Relaxed structures from a DFT study of an adlayer of CH3O on Cu(111)

They can include metastable forms and reference structures, such as a clean host or a free molecule. Learned potentials proposed many of the starting structures, and made any amorphous part.

A slab (C7Cu64H21O7), relaxed in rev-vdW-DF2 with the first 32 atoms held:
99
Lattice="10.2041 0 0 -5.102 8.837 0 0 0 25" pbc="T T F"
Cu 1.276 0.736 6
Cu 3.826 0.736 6
Cu 6.378 0.736 6
Cu 8.929 0.736 6
Cu 0 2.946 6
Cu 2.551 2.946 6
Cu 5.102 2.946 6
Cu 7.653 2.946 6
Cu -1.276 5.155 6
Cu 1.275 5.155 6
Cu 3.826 5.155 6
Cu 6.378 5.155 6
Cu -2.551 7.364 6
Cu 0 7.364 6
Cu 2.551 7.364 6
Cu 5.102 7.364 6
Cu 0 0 8.083
Cu 2.551 0 8.083
Cu 5.102 0 8.083
Cu 7.653 0 8.083
Cu -1.276 2.209 8.083
Cu 1.275 2.209 8.083
Cu 3.826 2.209 8.083
Cu 6.378 2.209 8.083
Cu -2.551 4.418 8.083
Cu 0 4.418 8.083
Cu 2.551 4.418 8.083
Cu 5.102 4.418 8.083
Cu -3.827 6.628 8.083
Cu -1.276 6.628 8.083
Cu 1.276 6.628 8.083
Cu 3.826 6.628 8.083
Cu 7.663 1.455 10.145
Cu 0.004 5.908 10.143
Cu -0.005 1.492 10.156
Cu 2.563 1.467 10.168
Cu 5.098 1.489 10.171
Cu -1.269 3.676 10.166
Cu 1.277 3.672 10.162
Cu 3.838 3.699 10.195
Cu 6.361 3.682 10.17
Cu -2.543 5.883 10.157
Cu 2.559 5.879 10.167
Cu 5.086 5.897 10.187
Cu -3.839 8.085 10.178
Cu -1.304 8.095 10.155
Cu 1.269 8.109 10.166
Cu 3.844 8.099 10.16
Cu 1.299 0.731 12.17
Cu 3.825 0.743 12.225
Cu 6.4 0.717 12.214
Cu 8.918 0.721 12.2
Cu 2.53 2.902 12.199
Cu 7.692 2.959 12.163
Cu 6.397 5.102 12.192
Cu -1.299 5.163 12.181
Cu 1.308 5.184 12.17
Cu -2.546 7.365 12.235
Cu 0.003 7.353 12.192
Cu 2.482 7.404 12.177
Cu 0.018 2.92 12.269
Cu 5.092 2.945 12.281
Cu 3.824 5.162 12.299
Cu 5.104 7.402 12.278
O 6.619 2.145 13.644
O 0.042 4.527 13.59
O 3.653 6.819 13.634
O 0.06 1.226 13.684
O 3.692 3.602 13.674
O -3.591 6.401 13.672
O -0.924 8.263 13.709
C 0.504 0.93 15.002
C 7.077 2.186 14.991
C 0.209 4.385 14.994
H -2.142 5.685 14.998
C -3.115 6.205 14.995
C 3.429 6.973 15.025
C -0.389 8.371 15.017
H 0.69 8.6 14.994
H 7.968 1.548 15.114
C 3.9 3.529 15.074
H 1.518 1.339 15.167
H 1.082 3.748 15.208
H -4.559 8.678 15.164
H 7.346 3.219 15.269
H 4.891 3.935 15.334
H 2.546 6.391 15.34
H 3.25 8.034 15.276
H 3.852 2.482 15.418
H -0.681 3.913 15.443
H 0.364 5.371 15.466
H -2.985 7.176 15.502
H 4.197 0.332 15.582
H 3.136 4.112 15.615
H 6.368 5.6 15.573
H 4.305 6.621 15.595
H -0.528 7.422 15.564
H 6.29 1.837 15.679
H -0.174 1.375 15.753

A slab (C8Cu64H24O8), relaxed in rev-vdW-DF2 with the first 32 atoms held:
104
Lattice="10.2041 0 0 -5.102 8.837 0 0 0 25" pbc="T T F"
Cu 1.276 0.736 6
Cu 3.826 0.736 6
Cu 6.378 0.736 6
Cu 8.929 0.736 6
Cu 0 2.946 6
Cu 2.551 2.946 6
Cu 5.102 2.946 6
Cu 7.653 2.946 6
Cu -1.276 5.155 6
Cu 1.275 5.155 6
Cu 3.826 5.155 6
Cu 6.378 5.155 6
Cu -2.551 7.364 6
Cu 0 7.364 6
Cu 2.551 7.364 6
Cu 5.102 7.364 6
Cu 0 0 8.083
Cu 2.551 0 8.083
Cu 5.102 0 8.083
Cu 7.653 0 8.083
Cu -1.276 2.209 8.083
Cu 1.275 2.209 8.083
Cu 3.826 2.209 8.083
Cu 6.378 2.209 8.083
Cu -2.551 4.418 8.083
Cu 0 4.418 8.083
Cu 2.551 4.418 8.083
Cu 5.102 4.418 8.083
Cu -3.827 6.628 8.083
Cu -1.276 6.628 8.083
Cu 1.276 6.628 8.083
Cu 3.826 6.628 8.083
Cu -2.558 5.901 10.135
Cu -1.267 8.091 10.146
Cu 0.006 1.462 10.168
Cu 2.533 1.477 10.17
Cu 5.11 1.486 10.161
Cu 7.625 1.477 10.194
Cu -1.287 3.67 10.159
Cu 1.276 3.698 10.154
Cu 3.805 3.686 10.173
Cu 6.385 3.678 10.165
Cu -0.02 5.896 10.161
Cu 2.558 5.89 10.161
Cu 5.092 5.893 10.173
Cu -3.854 8.115 10.182
Cu 1.262 8.109 10.188
Cu 3.825 8.108 10.157
Cu 3.792 0.766 12.136
Cu -2.526 7.344 12.144
Cu 8.962 0.728 12.179
Cu -0.041 2.978 12.165
Cu 2.546 2.968 12.238
Cu 5.125 2.956 12.182
Cu -1.285 5.153 12.181
Cu 1.292 5.159 12.177
Cu 6.343 5.196 12.184
Cu 2.519 7.404 12.188
Cu 1.273 0.716 12.316
Cu 6.35 0.737 12.304
Cu 7.646 2.928 12.287
Cu 3.81 5.142 12.261
Cu -0.025 7.328 12.265
Cu 5.096 7.36 12.251
O 1.166 2.397 13.626
O -2.603 4.567 13.619
O 4.869 0.215 13.678
O 7.831 1.4 13.68
O 4.104 3.704 13.713
O 0.326 5.908 13.725
O 3.717 6.89 13.685
O -3.521 8.032 13.69
C 4.771 0.892 14.926
H 5.448 1.752 14.946
H 5.276 4.945 14.905
H 1.097 7.413 14.936
H 4.442 8.443 14.874
C 1.233 2.759 15
C 4.441 4.231 14.985
C -2.195 4.832 14.957
C 0.83 6.346 14.976
C 3.961 7.458 14.965
C -3.12 8.062 15.05
H 3.749 1.265 15.093
C 7.888 1.593 15.085
H -1.878 5.876 15.057
H -2.028 7.964 15.134
H 0.804 3.76 15.153
H -1.344 4.19 15.228
H 2.279 2.767 15.341
H 1.726 5.773 15.263
H 8.928 1.747 15.414
H 7.299 2.473 15.377
H 3.575 4.76 15.418
H 1.676 0.171 15.526
H 3.021 7.575 15.523
H 7.482 0.719 15.617
H 0.67 2.037 15.615
H 4.623 6.804 15.551
H -3.584 7.233 15.608
H 4.734 3.426 15.681
H 7.181 4.639 15.661
H 5.037 0.208 15.753
H 0.063 6.212 15.764

A slab (C8Cu64H24O8), relaxed in rev-vdW-DF2 with the first 32 atoms held:
104
Lattice="10.2041 0 0 -5.102 8.837 0 0 0 25" pbc="T T F"
Cu 1.276 0.736 6
Cu 3.826 0.736 6
Cu 6.378 0.736 6
Cu 8.929 0.736 6
Cu 0 2.946 6
Cu 2.551 2.946 6
Cu 5.102 2.946 6
Cu 7.653 2.946 6
Cu -1.276 5.155 6
Cu 1.275 5.155 6
Cu 3.826 5.155 6
Cu 6.378 5.155 6
Cu -2.551 7.364 6
Cu 0 7.364 6
Cu 2.551 7.364 6
Cu 5.102 7.364 6
Cu 0 0 8.083
Cu 2.551 0 8.083
Cu 5.102 0 8.083
Cu 7.653 0 8.083
Cu -1.276 2.209 8.083
Cu 1.275 2.209 8.083
Cu 3.826 2.209 8.083
Cu 6.378 2.209 8.083
Cu -2.551 4.418 8.083
Cu 0 4.418 8.083
Cu 2.551 4.418 8.083
Cu 5.102 4.418 8.083
Cu -3.827 6.628 8.083
Cu -1.276 6.628 8.083
Cu 1.276 6.628 8.083
Cu 3.826 6.628 8.083
Cu 1.275 3.698 10.145
Cu -2.558 5.912 10.147
Cu 0.005 1.464 10.157
Cu 2.536 1.476 10.167
Cu 5.104 1.489 10.157
Cu 7.628 1.477 10.176
Cu -1.287 3.679 10.151
Cu 3.802 3.691 10.185
Cu 6.382 3.682 10.165
Cu -0.021 5.907 10.172
Cu 2.565 5.888 10.162
Cu 5.092 5.887 10.18
Cu -3.848 8.108 10.174
Cu -1.264 8.095 10.164
Cu 1.262 8.105 10.187
Cu 3.823 8.115 10.153
Cu 8.954 0.739 12.181
Cu 3.778 0.784 12.159
Cu -0.046 2.983 12.153
Cu 2.531 2.959 12.235
Cu 5.125 2.954 12.186
Cu -1.289 5.152 12.185
Cu 1.299 5.154 12.157
Cu 6.359 5.198 12.192
Cu -2.521 7.368 12.179
Cu 2.525 7.407 12.179
Cu 5.095 7.367 12.222
Cu 1.25 0.712 12.275
Cu 6.372 0.757 12.26
Cu 7.643 2.937 12.256
Cu 3.82 5.117 12.307
Cu -0.016 7.324 12.313
O 4.963 0.152 13.611
O 1.145 2.421 13.626
O 3.738 6.81 13.646
O 7.864 1.466 13.687
O -2.594 4.691 13.667
O 0.386 5.853 13.739
O -3.545 8.096 13.71
O 4.125 3.609 13.752
H 5.333 4.915 14.832
H -1.868 6.26 14.825
H 2.529 0.628 14.943
C -2.26 5.239 14.937
H 1.397 7.264 14.889
C 4.051 7.305 14.943
H 4.092 8.403 14.924
C 5.02 0.44 15.004
C 8.037 1.938 15.017
C 1.197 2.877 14.975
C 4.613 4.102 14.99
C 0.99 6.247 14.958
C -3.245 8.6 15.002
H -1.262 2.552 15.095
H 0.641 3.819 15.073
H 4.529 1.404 15.207
H 1.816 5.57 15.225
H 6.064 0.492 15.338
H 7.176 2.555 15.318
H 2.243 3.041 15.276
H 5.029 6.924 15.268
H -1.482 4.628 15.421
H 0.933 0.085 15.508
H 5.119 3.304 15.561
H 3.781 4.493 15.603
H 7.061 5.264 15.598
H -2.772 7.823 15.626
H -0.592 8.491 15.58
H 8.126 1.092 15.723
H 0.751 2.132 15.652
H 3.294 6.989 15.678
H 0.241 6.225 15.774

A slab (C8Cu64H24O8), relaxed in rev-vdW-DF2 with the first 32 atoms held:
104
Lattice="10.2041 0 0 -5.102 8.837 0 0 0 25" pbc="T T F"
Cu 1.276 0.736 6
Cu 3.826 0.736 6
Cu 6.378 0.736 6
Cu 8.929 0.736 6
Cu 0 2.946 6
Cu 2.551 2.946 6
Cu 5.102 2.946 6
Cu 7.653 2.946 6
Cu -1.276 5.155 6
Cu 1.275 5.155 6
Cu 3.826 5.155 6
Cu 6.378 5.155 6
Cu -2.551 7.364 6
Cu 0 7.364 6
Cu 2.551 7.364 6
Cu 5.102 7.364 6
Cu 0 0 8.083
Cu 2.551 0 8.083
Cu 5.102 0 8.083
Cu 7.653 0 8.083
Cu -1.276 2.209 8.083
Cu 1.275 2.209 8.083
Cu 3.826 2.209 8.083
Cu 6.378 2.209 8.083
Cu -2.551 4.418 8.083
Cu 0 4.418 8.083
Cu 2.551 4.418 8.083
Cu 5.102 4.418 8.083
Cu -3.827 6.628 8.083
Cu -1.276 6.628 8.083
Cu 1.276 6.628 8.083
Cu 3.826 6.628 8.083
Cu 5.094 1.494 10.147
Cu 3.826 8.117 10.145
Cu 0.013 1.47 10.162
Cu 2.54 1.469 10.18
Cu 7.631 1.488 10.172
Cu -1.29 3.687 10.187
Cu 1.271 3.696 10.153
Cu 3.804 3.69 10.175
Cu 6.389 3.677 10.165
Cu -2.55 5.907 10.158
Cu -0.026 5.895 10.175
Cu 2.556 5.883 10.157
Cu 5.087 5.895 10.168
Cu -3.852 8.109 10.185
Cu -1.272 8.101 10.164
Cu 1.263 8.098 10.15
Cu 6.363 0.734 12.186
Cu 8.951 0.736 12.157
Cu 3.807 0.78 12.192
Cu 2.542 2.949 12.222
Cu -0.027 2.989 12.179
Cu 5.131 2.95 12.179
Cu 1.299 5.158 12.181
Cu 6.328 5.203 12.159
Cu -2.529 7.373 12.187
Cu 2.504 7.402 12.152
Cu 5.081 7.378 12.237
Cu 1.268 0.701 12.305
Cu 7.636 2.905 12.314
Cu 3.8 5.131 12.276
Cu -1.282 5.176 12.259
Cu -0.012 7.356 12.253
O 1.186 2.397 13.648
O 7.514 4.569 13.611
O 3.693 6.84 13.626
O 5.056 0.277 13.668
O 8.037 1.433 13.739
O 4.11 3.679 13.712
O 0.207 5.889 13.686
O -3.534 8.031 13.75
H 2.775 0.496 14.838
H 5.792 1.847 14.819
C 5.387 0.833 14.936
H -1.157 2.844 14.89
C 1.498 2.899 14.943
H 1.548 3.997 14.917
H 5.083 5.05 14.941
C 8.642 1.826 14.958
C 4.414 4.183 15.002
C -2.629 4.858 15.004
C 0.376 6.367 15.014
C 3.74 7.292 14.976
C -3.056 8.527 14.991
H 1.275 6.99 15.091
H 3.19 8.237 15.074
H 9.47 1.151 15.223
H -3.117 5.823 15.209
H 2.471 2.512 15.274
H -1.584 4.907 15.336
H -0.491 6.976 15.313
H 4.785 7.447 15.284
H 6.154 0.217 15.432
H 3.492 4.502 15.513
H 1.21 0.09 15.592
H 4.499 0.874 15.59
H 4.892 3.408 15.624
H 7.064 4.073 15.581
H 3.284 6.547 15.647
H -2.563 7.727 15.572
H 0.736 2.594 15.677
H 0.474 5.524 15.722
H 7.894 1.801 15.775

A slab (C8Cu64H24O8), relaxed in rev-vdW-DF2 with the first 32 atoms held:
104
Lattice="10.2041 0 0 -5.102 8.837 0 0 0 25" pbc="T T F"
Cu 1.276 0.736 6
Cu 3.826 0.736 6
Cu 6.378 0.736 6
Cu 8.929 0.736 6
Cu 0 2.946 6
Cu 2.551 2.946 6
Cu 5.102 2.946 6
Cu 7.653 2.946 6
Cu -1.276 5.155 6
Cu 1.275 5.155 6
Cu 3.826 5.155 6
Cu 6.378 5.155 6
Cu -2.551 7.364 6
Cu 0 7.364 6
Cu 2.551 7.364 6
Cu 5.102 7.364 6
Cu 0 0 8.083
Cu 2.551 0 8.083
Cu 5.102 0 8.083
Cu 7.653 0 8.083
Cu -1.276 2.209 8.083
Cu 1.275 2.209 8.083
Cu 3.826 2.209 8.083
Cu 6.378 2.209 8.083
Cu -2.551 4.418 8.083
Cu 0 4.418 8.083
Cu 2.551 4.418 8.083
Cu 5.102 4.418 8.083
Cu -3.827 6.628 8.083
Cu -1.276 6.628 8.083
Cu 1.276 6.628 8.083
Cu 3.826 6.628 8.083
Cu 1.295 3.679 10.144
Cu -3.807 8.092 10.145
Cu -0.008 1.472 10.154
Cu 2.56 1.46 10.173
Cu 5.101 1.467 10.191
Cu 7.647 1.46 10.175
Cu -1.275 3.699 10.159
Cu 3.836 3.704 10.165
Cu 6.393 3.68 10.15
Cu -2.552 5.88 10.176
Cu -0.004 5.885 10.17
Cu 2.55 5.879 10.184
Cu 5.093 5.893 10.183
Cu -1.27 8.121 10.166
Cu 1.294 8.1 10.156
Cu 3.833 8.113 10.165
Cu 1.274 0.737 12.183
Cu 0.018 2.898 12.158
Cu 5.135 2.911 12.182
Cu 2.571 2.972 12.166
Cu 7.676 2.971 12.185
Cu 1.282 5.141 12.228
Cu 6.38 5.155 12.22
Cu 0.025 7.308 12.161
Cu 5.14 7.337 12.193
Cu -2.525 7.394 12.185
Cu 2.578 7.385 12.193
Cu 3.793 0.743 12.318
Cu 6.399 0.728 12.257
Cu 8.92 0.736 12.255
Cu -1.305 5.147 12.277
Cu 3.795 5.17 12.308
O 0.157 4.204 13.635
O 0.099 8.636 13.622
O 7.784 1.666 13.69
O 2.752 1.826 13.742
O 5.255 4.245 13.656
O -2.379 6.145 13.714
O -4.855 8.667 13.669
O 2.69 6.19 13.757
H 4.456 6.551 14.801
H -3.126 8.494 14.817
H 4.492 1.965 14.877
H 6.859 3.768 14.882
C 5.872 4.246 14.939
H -0.693 6.307 14.928
C -4.202 8.677 14.935
C 8.314 1.595 15.008
C 3.41 2.133 14.959
C 0.605 4.029 14.977
C -1.777 6.155 14.999
C 3.39 6.364 14.981
C 0.422 8.532 15.005
H -0.905 2.075 15.056
H 1.145 3.078 15.071
H 3.25 3.186 15.238
H 1.02 7.625 15.184
H 8.427 0.544 15.316
H 6.099 0.573 15.327
H 1.275 4.855 15.258
H 6.004 5.277 15.294
H 0.774 0.823 15.417
H -1.952 5.195 15.508
H 2.983 7.219 15.549
H 3.3 5.457 15.605
H -2.209 6.953 15.627
H 5.576 7.907 15.601
H -0.496 8.477 15.61
H 7.641 2.099 15.725
H 5.255 3.703 15.673
H -0.251 4.019 15.67
H 3.018 1.49 15.77

A slab (C9Cu64H27O9), relaxed in rev-vdW-DF2 with the first 32 atoms held:
109
Lattice="10.2041 0 0 -5.102 8.837 0 0 0 25" pbc="T T F"
Cu 1.276 0.736 6
Cu 3.826 0.736 6
Cu 6.378 0.736 6
Cu 8.929 0.736 6
Cu 0 2.946 6
Cu 2.551 2.946 6
Cu 5.102 2.946 6
Cu 7.653 2.946 6
Cu -1.276 5.155 6
Cu 1.275 5.155 6
Cu 3.826 5.155 6
Cu 6.378 5.155 6
Cu -2.551 7.364 6
Cu 0 7.364 6
Cu 2.551 7.364 6
Cu 5.102 7.364 6
Cu 0 0 8.083
Cu 2.551 0 8.083
Cu 5.102 0 8.083
Cu 7.653 0 8.083
Cu -1.276 2.209 8.083
Cu 1.275 2.209 8.083
Cu 3.826 2.209 8.083
Cu 6.378 2.209 8.083
Cu -2.551 4.418 8.083
Cu 0 4.418 8.083
Cu 2.551 4.418 8.083
Cu 5.102 4.418 8.083
Cu -3.827 6.628 8.083
Cu -1.276 6.628 8.083
Cu 1.276 6.628 8.083
Cu 3.826 6.628 8.083
Cu 3.82 3.659 10.139
Cu 6.378 3.665 10.134
Cu -2.532 5.902 10.146
Cu 5.088 5.891 10.121
Cu 3.819 8.104 10.138
Cu 2.554 1.448 10.232
Cu 5.1 1.447 10.222
Cu 0.014 1.473 10.188
Cu 7.638 1.476 10.186
Cu -1.271 3.685 10.177
Cu 1.278 3.666 10.159
Cu -0.008 5.891 10.159
Cu 2.543 5.897 10.152
Cu -3.824 8.111 10.169
Cu -1.278 8.127 10.176
Cu 1.272 8.111 10.18
Cu 6.336 5.193 12.095
Cu 8.925 0.65 12.178
Cu 0.054 2.969 12.244
Cu 2.564 2.979 12.219
Cu 5.102 2.995 12.179
Cu 7.6 2.965 12.227
Cu 1.326 5.187 12.176
Cu 3.823 5.165 12.153
Cu 0.026 7.341 12.188
Cu 2.537 7.305 12.213
Cu 5.051 7.318 12.151
Cu -2.56 7.369 12.188
Cu 6.41 0.685 12.34
Cu -1.286 5.207 12.265
Cu 1.225 0.676 12.355
Cu 3.849 0.749 12.398
O 8.94 2.104 13.503
O 7.333 4.604 13.646
O 0.155 4.691 13.645
O 5.26 1.745 13.687
O 2.186 1.782 13.733
O -1.274 7.839 13.666
O -4.353 7.927 13.777
O 2.373 8.416 13.793
O 3.753 4.453 13.898
H 7.464 2.171 14.944
C 8.555 2.215 14.87
C 6.647 4.753 14.886
H 3.91 6.296 14.862
C 1.796 2.304 14.994
H 5.841 4.02 14.958
C 0.021 5.15 14.984
C 3.521 5.283 15.012
H 6.197 5.751 14.955
C -1.764 7.741 15.003
H 0.692 8.215 14.99
H 4.225 8.286 15.02
C 4.897 1.868 15.059
H 0.707 2.402 15.056
H 2.247 3.289 15.147
H 0.434 6.157 15.095
H -2.358 6.832 15.132
C 1.784 8.236 15.071
C 5.318 8.203 15.06
H 4.286 2.766 15.193
H 2.446 5.362 15.232
H -2.402 8.605 15.217
H -1.308 3.172 15.277
H -1.039 5.182 15.262
H 4.325 0.996 15.387
H 0.626 0.303 15.454
H 8.987 1.399 15.462
H 2.13 7.306 15.545
H 7.164 0.231 15.737
H 5.792 1.945 15.698
H 0.547 4.476 15.68
H 7.341 4.609 15.735
H -0.935 7.719 15.729
H 2.139 1.641 15.809
H 5.586 7.402 15.775
H 4.012 4.859 15.915

A slab (C9Cu64H27O9), relaxed in rev-vdW-DF2 with the first 32 atoms held:
109
Lattice="10.2041 0 0 -5.102 8.837 0 0 0 25" pbc="T T F"
Cu 1.276 0.736 6
Cu 3.826 0.736 6
Cu 6.378 0.736 6
Cu 8.929 0.736 6
Cu 0 2.946 6
Cu 2.551 2.946 6
Cu 5.102 2.946 6
Cu 7.653 2.946 6
Cu -1.276 5.155 6
Cu 1.275 5.155 6
Cu 3.826 5.155 6
Cu 6.378 5.155 6
Cu -2.551 7.364 6
Cu 0 7.364 6
Cu 2.551 7.364 6
Cu 5.102 7.364 6
Cu 0 0 8.083
Cu 2.551 0 8.083
Cu 5.102 0 8.083
Cu 7.653 0 8.083
Cu -1.276 2.209 8.083
Cu 1.275 2.209 8.083
Cu 3.826 2.209 8.083
Cu 6.378 2.209 8.083
Cu -2.551 4.418 8.083
Cu 0 4.418 8.083
Cu 2.551 4.418 8.083
Cu 5.102 4.418 8.083
Cu -3.827 6.628 8.083
Cu -1.276 6.628 8.083
Cu 1.276 6.628 8.083
Cu 3.826 6.628 8.083
Cu -0.016 5.899 10.131
Cu 2.553 5.898 10.122
Cu 5.11 5.89 10.13
Cu 3.828 8.107 10.145
Cu 0.009 1.483 10.171
Cu 2.57 1.467 10.168
Cu 5.118 1.468 10.244
Cu 7.644 1.477 10.178
Cu -1.269 3.677 10.193
Cu 1.271 3.659 10.152
Cu 3.842 3.654 10.155
Cu 6.376 3.673 10.174
Cu -2.546 5.903 10.185
Cu -3.815 8.101 10.176
Cu -1.301 8.111 10.195
Cu 1.262 8.116 10.165
Cu 1.302 5.177 12.104
Cu 3.812 5.183 12.121
Cu 1.267 0.713 12.195
Cu 8.919 0.717 12.181
Cu 7.666 2.898 12.236
Cu 2.537 2.992 12.197
Cu -1.237 5.219 12.229
Cu 6.308 5.17 12.178
Cu 0.006 7.344 12.163
Cu 2.581 7.325 12.165
Cu 5.054 7.387 12.168
Cu 6.413 0.638 12.338
Cu 3.881 0.729 12.291
Cu 0.016 2.931 12.336
Cu 5.073 2.976 12.325
Cu -2.59 7.365 12.366
O -2.584 4.482 13.509
O 2.505 1.532 13.556
O 6.172 2.023 13.73
O 3.886 4.141 13.748
O 0.324 4.554 13.669
O -1.091 7.86 13.718
O -0.432 1.486 13.757
O 6.098 7.009 13.75
O 1.901 7.879 13.852
C -2.611 4.564 14.927
C 1.011 4.756 14.902
C 4.19 4.849 14.941
H 1.483 5.745 14.91
H 3.743 5.849 14.928
H 3.698 8.197 14.856
H -4.491 8.675 14.934
C 2.457 1.64 14.972
C 5.645 1.781 15.028
C -0.93 1.903 15.018
H 8.193 2.067 14.976
H 1.783 3.995 15.036
C -0.775 7.405 15.028
C -4.166 7.633 15.024
C 2.631 8.053 15.049
H 5.099 0.832 15.062
H 5.27 4.963 15.066
H -1.037 6.351 15.144
H -3.007 5.537 15.236
H 0.297 7.519 15.217
H 1.421 1.758 15.307
H 3.039 2.508 15.297
H 4.969 2.592 15.317
H -0.44 2.834 15.324
H 6.959 3.772 15.342
H -1.599 4.446 15.329
H 2.88 0.741 15.434
H -3.179 7.614 15.503
H 7.359 0.083 15.609
H 5.335 7.094 15.683
H 2.515 7.173 15.713
H 9.483 1.141 15.791
H 6.457 1.74 15.776
H 3.79 4.309 15.823
H 0.306 4.703 15.753
H -1.325 7.986 15.789

A slab (C9Cu64H27O9), relaxed in rev-vdW-DF2 with the first 32 atoms held:
109
Lattice="10.2041 0 0 -5.102 8.837 0 0 0 25" pbc="T T F"
Cu 1.276 0.736 6
Cu 3.826 0.736 6
Cu 6.378 0.736 6
Cu 8.929 0.736 6
Cu 0 2.946 6
Cu 2.551 2.946 6
Cu 5.102 2.946 6
Cu 7.653 2.946 6
Cu -1.276 5.155 6
Cu 1.275 5.155 6
Cu 3.826 5.155 6
Cu 6.378 5.155 6
Cu -2.551 7.364 6
Cu 0 7.364 6
Cu 2.551 7.364 6
Cu 5.102 7.364 6
Cu 0 0 8.083
Cu 2.551 0 8.083
Cu 5.102 0 8.083
Cu 7.653 0 8.083
Cu -1.276 2.209 8.083
Cu 1.275 2.209 8.083
Cu 3.826 2.209 8.083
Cu 6.378 2.209 8.083
Cu -2.551 4.418 8.083
Cu 0 4.418 8.083
Cu 2.551 4.418 8.083
Cu 5.102 4.418 8.083
Cu -3.827 6.628 8.083
Cu -1.276 6.628 8.083
Cu 1.276 6.628 8.083
Cu 3.826 6.628 8.083
Cu -0.013 5.882 10.117
Cu 2.561 5.874 10.113
Cu 1.276 8.101 10.129
Cu 3.847 8.097 10.13
Cu 0.021 1.466 10.17
Cu 2.545 1.479 10.181
Cu 5.108 1.49 10.154
Cu 7.655 1.49 10.151
Cu -1.278 3.663 10.176
Cu 1.277 3.65 10.156
Cu 3.836 3.661 10.197
Cu 6.383 3.697 10.223
Cu -2.58 5.901 10.205
Cu 5.114 5.885 10.189
Cu -3.81 8.106 10.227
Cu -1.293 8.097 10.163
Cu 1.264 5.178 12.103
Cu 0.057 7.377 12.143
Cu 2.535 7.362 12.112
Cu 3.887 0.731 12.164
Cu 6.382 0.656 12.165
Cu 8.891 0.702 12.15
Cu -1.235 5.164 12.152
Cu 3.764 5.185 12.18
Cu 5.056 7.409 12.227
Cu 1.29 0.743 12.293
Cu -0.015 2.949 12.258
Cu 5.115 2.879 12.302
Cu 7.677 2.889 12.294
Cu 2.559 2.97 12.294
Cu 6.338 5.185 12.371
Cu -2.472 7.413 12.354
O -2.327 4.437 13.614
O 2.757 1.394 13.657
O -0.304 1.457 13.65
O 6.419 1.831 13.695
O 1.28 4.072 13.693
O 4.777 4.38 13.652
O -3.917 7.101 13.726
O -0.883 7.034 13.766
O 3.232 7.04 13.841
H 1.531 7.729 14.832
C 1.479 4.746 14.93
C 2.624 7.708 14.924
H -0.379 8.692 14.925
C -0.691 1.833 14.967
C 2.666 1.816 15.014
H 8.432 1.994 15.014
C -1.981 4.744 14.961
C 4.883 4.769 15.018
H 2.521 5.059 15.032
H 0.854 5.648 14.981
C -4.18 7.689 14.992
C -0.846 7.704 15.01
H 2.975 8.746 14.995
C 6.085 1.857 15.075
H 3.168 2.78 15.144
H -0.897 4.79 15.082
H -3.743 8.691 15.055
H 5 1.873 15.21
H -2.401 5.717 15.234
H 4.384 5.732 15.161
H 4.946 7.77 15.157
H 1.617 1.942 15.297
H -0.191 2.767 15.251
H 5.933 4.87 15.305
H -1.86 7.835 15.407
H 6.492 2.76 15.547
H 6.488 0.98 15.605
H 7.832 3.978 15.648
H -0.417 1.047 15.691
H 3.123 1.077 15.69
H 4.42 4.019 15.679
H 1.219 4.084 15.778
H -3.757 7.066 15.802
H -0.277 7.112 15.753
H 2.875 7.195 15.878

A slab (C9Cu64H27O9), relaxed in rev-vdW-DF2 with the first 32 atoms held:
109
Lattice="10.2041 0 0 -5.102 8.837 0 0 0 25" pbc="T T F"
Cu 1.276 0.736 6
Cu 3.826 0.736 6
Cu 6.378 0.736 6
Cu 8.929 0.736 6
Cu 0 2.946 6
Cu 2.551 2.946 6
Cu 5.102 2.946 6
Cu 7.653 2.946 6
Cu -1.276 5.155 6
Cu 1.275 5.155 6
Cu 3.826 5.155 6
Cu 6.378 5.155 6
Cu -2.551 7.364 6
Cu 0 7.364 6
Cu 2.551 7.364 6
Cu 5.102 7.364 6
Cu 0 0 8.083
Cu 2.551 0 8.083
Cu 5.102 0 8.083
Cu 7.653 0 8.083
Cu -1.276 2.209 8.083
Cu 1.275 2.209 8.083
Cu 3.826 2.209 8.083
Cu 6.378 2.209 8.083
Cu -2.551 4.418 8.083
Cu 0 4.418 8.083
Cu 2.551 4.418 8.083
Cu 5.102 4.418 8.083
Cu -3.827 6.628 8.083
Cu -1.276 6.628 8.083
Cu 1.276 6.628 8.083
Cu 3.826 6.628 8.083
Cu -0.007 5.888 10.119
Cu 2.556 5.883 10.115
Cu 1.279 8.111 10.128
Cu 3.848 8.105 10.136
Cu 0.032 1.455 10.184
Cu 2.532 1.473 10.2
Cu 5.104 1.496 10.155
Cu 7.663 1.494 10.157
Cu -1.276 3.662 10.166
Cu 1.277 3.659 10.152
Cu 3.835 3.664 10.18
Cu 6.386 3.696 10.208
Cu -2.569 5.908 10.195
Cu 5.115 5.898 10.181
Cu -1.288 8.106 10.161
Cu -3.807 8.107 10.254
Cu -1.221 5.149 12.145
Cu 1.267 5.182 12.116
Cu 0.07 7.384 12.141
Cu 2.529 7.372 12.118
Cu 3.886 0.74 12.173
Cu 6.385 0.676 12.163
Cu 8.895 0.718 12.174
Cu 0.004 2.946 12.227
Cu 3.761 5.183 12.159
Cu 5.026 7.375 12.245
Cu 5.098 2.926 12.29
Cu 7.684 2.931 12.304
Cu 2.54 2.991 12.263
Cu 6.373 5.229 12.312
Cu 1.309 0.72 12.409
Cu -2.423 7.365 12.35
O 6.389 1.927 13.647
O 4.886 4.545 13.625
O -0.336 1.575 13.67
O 2.855 1.576 13.673
O -2.328 4.545 13.653
O -3.891 7.809 13.672
O 1.271 4.209 13.762
O -0.863 7.143 13.784
O 3.275 7.176 13.845
H 4.815 0.011 14.841
H 8.125 0.103 14.915
H 1.597 7.884 14.86
C 2.692 7.893 14.912
C -0.679 2.029 14.973
C 2.742 2.014 15.021
C 6.129 2.027 15.042
H 8.458 2.26 15.028
C -1.935 4.897 14.978
C 1.509 4.925 14.965
C 4.949 4.96 14.988
H 2.555 5.237 15.036
H 0.89 5.832 15.008
C -0.808 7.894 14.98
H -0.847 4.915 15.071
H 4.437 5.92 15.099
C -4.14 7.98 15.059
H 5.053 2.016 15.233
H -0.119 2.94 15.209
H 3.229 2.987 15.15
H -2.311 5.894 15.23
H 4.987 7.992 15.25
H 1.688 2.134 15.288
H 5.992 5.07 15.3
H -1.818 8.107 15.348
H 1.391 0.087 15.413
H 6.53 2.969 15.429
H 6.589 1.194 15.596
H 4.476 4.218 15.649
H -3.701 7.157 15.645
H -0.446 1.258 15.727
H 3.2 1.288 15.712
H -2.333 4.174 15.709
H 1.267 4.29 15.841
H -0.282 7.318 15.768
H 2.986 7.434 15.882
